Relaxed crystal structures

Mg7CdGe8As12P4 (P1), relaxed in r2SCANh:
{"group": "P1", "cell": {"a": 8.349, "b": 12.392, "c": 8.351, "alpha": 109.25, "beta": 89.62, "gamma": 70.76}, "sites": [["Cd", "1a", 0.1822, 0.3791, 0.319], ["Mg", "1a", 0.0666, 0.1201, 0.9321], ["Mg", "1a", 0.4326, 0.879, 0.5687], ["Mg", "1a", 0.3176, 0.6222, 0.1806], ["Mg", "1a", 0.6825, 0.3791, 0.8187], ["Mg", "1a", 0.5718, 0.1201, 0.4319], ["Mg", "1a", 0.9326, 0.8791, 0.0687], ["Mg", "1a", 0.8186, 0.6217, 0.6847], ["Ge", "1a", 0.1957, 0.3765, 0.8173], ["Ge", "1a", 0.0674, 0.1232, 0.4456], ["Ge", "1a", 0.4457, 0.8771, 0.0676], ["Ge", "1a", 0.317, 0.624, 0.6961], ["Ge", "1a", 0.6955, 0.3769, 0.3175], ["Ge", "1a", 0.5673, 0.1234, 0.9456], ["Ge", "1a", 0.9459, 0.8761, 0.5671], ["Ge", "1a", 0.8169, 0.6239, 0.1959], ["As", "1a", 0.644, -0.0003, 0.6434], ["As", "1a", 0.2465, 0.2472, 0.5181], ["As", "1a", 0.7676, 0.2507, 0.4934], ["As", "1a", 0.8935, 0.4997, 0.894], ["As", "1a", 0.4929, 0.7504, 0.7676], ["As", "1a", 0.017, 0.7503, 0.7434], ["As", "1a", 0.1433, 0.0001, 0.1436], ["As", "1a", 0.742, 0.2506, 0.0172], ["As", "1a", 0.2663, 0.2475, 0.9896], ["As", "1a", 0.394, 0.5033, 0.3931], ["As", "1a", 0.9926, 0.7501, 0.2668], ["As", "1a", 0.5166, 0.7506, 0.2429], ["P", "1a", 0.113, -0.0004, 0.6127], ["P", "1a", 0.3634, 0.4996, 0.8621], ["P", "1a", 0.6134, 0.0002, 0.113], ["P", "1a", 0.8602, 0.5024, 0.3658]]}

Mg8PbGe7As12P4 (P1), relaxed in r2SCANh:
{"group": "P1", "cell": {"a": 8.381, "b": 12.52, "c": 8.379, "alpha": 109.12, "beta": 89.63, "gamma": 70.84}, "sites": [["Mg", "1a", 0.1822, 0.3793, 0.3189], ["Mg", "1a", 0.0666, 0.1145, 0.9325], ["Mg", "1a", 0.4277, 0.889, 0.5735], ["Mg", "1a", 0.3203, 0.6253, 0.1884], ["Mg", "1a", 0.6832, 0.377, 0.8178], ["Mg", "1a", 0.5762, 0.1151, 0.4272], ["Mg", "1a", 0.9378, 0.8668, 0.0625], ["Mg", "1a", 0.8137, 0.6251, 0.6805], ["Pb", "1a", 0.1948, 0.3742, 0.8161], ["Ge", "1a", 0.0644, 0.1175, 0.436], ["Ge", "1a", 0.4466, 0.8753, 0.0666], ["Ge", "1a", 0.3231, 0.627, 0.6927], ["Ge", "1a", 0.6959, 0.3754, 0.3167], ["Ge", "1a", 0.5748, 0.1179, 0.9497], ["Ge", "1a", 0.9462, 0.8752, 0.5666], ["Ge", "1a", 0.8088, 0.6268, 0.203], ["As", "1a", 0.6464, 0.0011, 0.6462], ["As", "1a", 0.2494, 0.2341, 0.4894], ["As", "1a", 0.7669, 0.249, 0.4916], ["As", "1a", 0.867, 0.5134, 0.9011], ["As", "1a", 0.4915, 0.7568, 0.7645], ["As", "1a", 0.0212, 0.7465, 0.7375], ["As", "1a", 0.1423, -0.0094, 0.1374], ["As", "1a", 0.7433, 0.2488, 0.0173], ["As", "1a", 0.2743, 0.2342, 1.0051], ["As", "1a", 0.3948, 0.4991, 0.3927], ["As", "1a", 0.9926, 0.7463, 0.2689], ["As", "1a", 0.5123, 0.7569, 0.2521], ["P", "1a", 0.1087, 0.0008, 0.6115], ["P", "1a", 0.3754, 0.5129, 0.8688], ["P", "1a", 0.6225, -0.0082, 0.1108], ["P", "1a", 0.8622, 0.4989, 0.3631]]}

Mg8Ge7SiAs12P4 (P1), relaxed in r2SCANh:
{"group": "P1", "cell": {"a": 8.341, "b": 12.324, "c": 8.341, "alpha": 109.34, "beta": 89.63, "gamma": 70.67}, "sites": [["Mg", "1a", 0.1822, 0.3793, 0.3189], ["Mg", "1a", 0.0687, 0.1246, 0.9338], ["Mg", "1a", 0.433, 0.8774, 0.5679], ["Mg", "1a", 0.3175, 0.6205, 0.1808], ["Mg", "1a", 0.6813, 0.3812, 0.8197], ["Mg", "1a", 0.5647, 0.1245, 0.4345], ["Mg", "1a", 0.9302, 0.8834, 0.0709], ["Mg", "1a", 0.8191, 0.6204, 0.6841], ["Si", "1a", 0.1952, 0.3784, 0.8183], ["Ge", "1a", 0.0669, 0.1262, 0.449], ["Ge", "1a", 0.4446, 0.878, 0.068], ["Ge", "1a", 0.3145, 0.6239, 0.6968], ["Ge", "1a", 0.6949, 0.3781, 0.318], ["Ge", "1a", 0.5648, 0.1261, 0.9452], ["Ge", "1a", 0.9447, 0.8781, 0.5681], ["Ge", "1a", 0.8186, 0.6238, 0.1949], ["As", "1a", 0.6416, 0.0011, 0.6429], ["As", "1a", 0.2394, 0.2559, 0.5258], ["As", "1a", 0.7657, 0.2517, 0.4942], ["As", "1a", 0.9005, 0.497, 0.8927], ["As", "1a", 0.4925, 0.7492, 0.768], ["As", "1a", 0.0144, 0.7521, 0.7452], ["As", "1a", 0.1427, 0.0037, 0.1457], ["As", "1a", 0.7422, 0.2516, 0.0173], ["As", "1a", 0.2647, 0.2561, 0.9903], ["As", "1a", 0.3921, 0.5013, 0.3939], ["As", "1a", 0.9925, 0.752, 0.2669], ["As", "1a", 0.5171, 0.7493, 0.2413], ["P", "1a", 0.1134, 0.0011, 0.6147], ["P", "1a", 0.3586, 0.4971, 0.8611], ["P", "1a", 0.6099, 0.0034, 0.1144], ["P", "1a", 0.8629, 0.5013, 0.364]]}

Mg8SnGe7As12P4 (P1), relaxed in r2SCANh:
{"group": "P1", "cell": {"a": 8.371, "b": 12.476, "c": 8.371, "alpha": 109.2, "beta": 89.69, "gamma": 70.75}, "sites": [["Mg", "1a", 0.1822, 0.3793, 0.3189], ["Mg", "1a", 0.0678, 0.1171, 0.9331], ["Mg", "1a", 0.4292, 0.8863, 0.5719], ["Mg", "1a", 0.3204, 0.6242, 0.1861], ["Mg", "1a", 0.6835, 0.3773, 0.8178], ["Mg", "1a", 0.5736, 0.1173, 0.4283], ["Mg", "1a", 0.9363, 0.8703, 0.0643], ["Mg", "1a", 0.8151, 0.6238, 0.6814], ["Sn", "1a", 0.1957, 0.3753, 0.8167], ["Ge", "1a", 0.0654, 0.1194, 0.4387], ["Ge", "1a", 0.4463, 0.8759, 0.0666], ["Ge", "1a", 0.3216, 0.6263, 0.6932], ["Ge", "1a", 0.696, 0.3759, 0.3168], ["Ge", "1a", 0.5729, 0.1197, 0.9485], ["Ge", "1a", 0.9463, 0.8759, 0.5668], ["Ge", "1a", 0.8114, 0.6259, 0.2009], ["As", "1a", 0.6456, 0.0012, 0.6451], ["As", "1a", 0.2471, 0.2396, 0.4986], ["As", "1a", 0.7669, 0.2495, 0.4918], ["As", "1a", 0.8759, 0.5087, 0.8986], ["As", "1a", 0.492, 0.7551, 0.7649], ["As", "1a", 0.0199, 0.7476, 0.7389], ["As", "1a", 0.1424, -0.0066, 0.139], ["As", "1a", 0.7435, 0.2492, 0.0172], ["As", "1a", 0.2723, 0.24, 1.0013], ["As", "1a", 0.3943, 0.4995, 0.3926], ["As", "1a", 0.9931, 0.7473, 0.2683], ["As", "1a", 0.5138, 0.7552, 0.2493], ["P", "1a", 0.1101, 0.0011, 0.6124], ["P", "1a", 0.372, 0.5088, 0.8664], ["P", "1a", 0.6198, -0.0057, 0.1112], ["P", "1a", 0.8625, 0.4994, 0.3633]]}

Mg8Ge7CAs12P4 (P1), relaxed in r2SCANh:
{"group": "P1", "cell": {"a": 8.313, "b": 12.042, "c": 8.319, "alpha": 109.69, "beta": 89.55, "gamma": 70.4}, "sites": [["Mg", "1a", 0.1822, 0.3793, 0.3189], ["Mg", "1a", 0.0662, 0.134, 0.9319], ["Mg", "1a", 0.4393, 0.8622, 0.5622], ["Mg", "1a", 0.3109, 0.6182, 0.1777], ["Mg", "1a", 0.6744, 0.3905, 0.8242], ["Mg", "1a", 0.5567, 0.1325, 0.4453], ["Mg", "1a", 0.9206, 0.9063, 0.0827], ["Mg", "1a", 0.8249, 0.6194, 0.6859], ["C", "1a", 0.1948, 0.3839, 0.8209], ["Ge", "1a", 0.0701, 0.1386, 0.4683], ["Ge", "1a", 0.4425, 0.8819, 0.071], ["Ge", "1a", 0.302, 0.6185, 0.7056], ["Ge", "1a", 0.6929, 0.3821, 0.3206], ["Ge", "1a", 0.5488, 0.1379, 0.9404], ["Ge", "1a", 0.9422, 0.8821, 0.5708], ["Ge", "1a", 0.8324, 0.6202, 0.1831], ["As", "1a", 0.6358, -0.0004, 0.6416], ["As", "1a", 0.2351, 0.2778, 0.5636], ["As", "1a", 0.7648, 0.2561, 0.4995], ["As", "1a", 0.9343, 0.4843, 0.8797], ["As", "1a", 0.4922, 0.7387, 0.774], ["As", "1a", 0.0066, 0.7615, 0.7565], ["As", "1a", 0.1436, 0.0224, 0.1584], ["As", "1a", 0.7377, 0.2565, 0.0177], ["As", "1a", 0.2476, 0.2778, 0.9739], ["As", "1a", 0.3881, 0.505, 0.3986], ["As", "1a", 0.99, 0.7617, 0.2664], ["As", "1a", 0.5244, 0.7401, 0.229], ["P", "1a", 0.1195, 0.0001, 0.6166], ["P", "1a", 0.336, 0.4829, 0.862], ["P", "1a", 0.5946, 0.0188, 0.1195], ["P", "1a", 0.8636, 0.5051, 0.364]]}

Mg7ZnGe8As12P4 (P1), relaxed in r2SCANh:
{"group": "P1", "cell": {"a": 8.281, "b": 12.396, "c": 8.292, "alpha": 109.1, "beta": 89.63, "gamma": 70.88}, "sites": [["Zn", "1a", 0.1817, 0.3788, 0.3187], ["Mg", "1a", 0.0693, 0.1218, 0.9342], ["Mg", "1a", 0.433, 0.8789, 0.5687], ["Mg", "1a", 0.3179, 0.6203, 0.1828], ["Mg", "1a", 0.6824, 0.3793, 0.8188], ["Mg", "1a", 0.5675, 0.1221, 0.4318], ["Mg", "1a", 0.9323, 0.8794, 0.0688], ["Mg", "1a", 0.8215, 0.6198, 0.6807], ["Ge", "1a", 0.1948, 0.3781, 0.8178], ["Ge", "1a", 0.0694, 0.125, 0.444], ["Ge", "1a", 0.4475, 0.8738, 0.066], ["Ge", "1a", 0.3156, 0.6226, 0.6925], ["Ge", "1a", 0.697, 0.3753, 0.3167], ["Ge", "1a", 0.5634, 0.1253, 0.9492], ["Ge", "1a", 0.9444, 0.8795, 0.5687], ["Ge", "1a", 0.8214, 0.6222, 0.1979], ["As", "1a", 0.6398, 0.0029, 0.6452], ["As", "1a", 0.2424, 0.2552, 0.5114], ["As", "1a", 0.7676, 0.2497, 0.4933], ["As", "1a", 0.8925, 0.5011, 0.8943], ["As", "1a", 0.4947, 0.7476, 0.7637], ["As", "1a", 0.0154, 0.7519, 0.7436], ["As", "1a", 0.1446, -0.0012, 0.1421], ["As", "1a", 0.7432, 0.2494, 0.0163], ["As", "1a", 0.2617, 0.2555, 1.0033], ["As", "1a", 0.3877, 0.4956, 0.3892], ["As", "1a", 0.9933, 0.7518, 0.2681], ["As", "1a", 0.5188, 0.7477, 0.2442], ["P", "1a", 0.1143, 0.0025, 0.614], ["P", "1a", 0.3628, 0.5011, 0.8631], ["P", "1a", 0.613, -0.0008, 0.1134], ["P", "1a", 0.875, 0.4948, 0.3621]]}

Mg8Ge8As12P3N (C2), relaxed in r2SCANh:
{"group": "C2", "cell": {"a": 11.648, "b": 11.777, "c": 12.055, "beta": 117.76}, "sites": [["Mg", "4c", 0.1556, 0, 0.5946], ["Mg", "4c", 0.1797, 0.2818, 0.1151], ["Mg", "4c", 0.1848, 0.5257, 0.6183], ["Mg", "4c", 0.1856, 0.775, 0.1386], ["Ge", "4c", 0.0496, 0.792, 0.3927], ["Ge", "4c", 0.055, 0.5396, 0.8688], ["Ge", "4c", 0.063, 0.2795, 0.3778], ["Ge", "4c", 0.0652, 0.0331, 0.8777], ["As", "4c", 0.1057, 0.9078, 0.26], ["As", "4c", 0.1125, 0.147, 0.7367], ["As", "4c", 0.1179, 0.6618, 0.7441], ["As", "4c", 0.119, 0.4082, 0.2554], ["As", "4c", 0.2439, 0.6729, 0.4929], ["As", "4c", 0.245, 0.4211, 0.9857], ["P", "2a", 0, 0.1411, 0], ["P", "2a", 0, 0.6459, 0], ["P", "2b", 0, 0.3891, 0.5], ["N", "2b", 0, 0.879, 0.5]]}
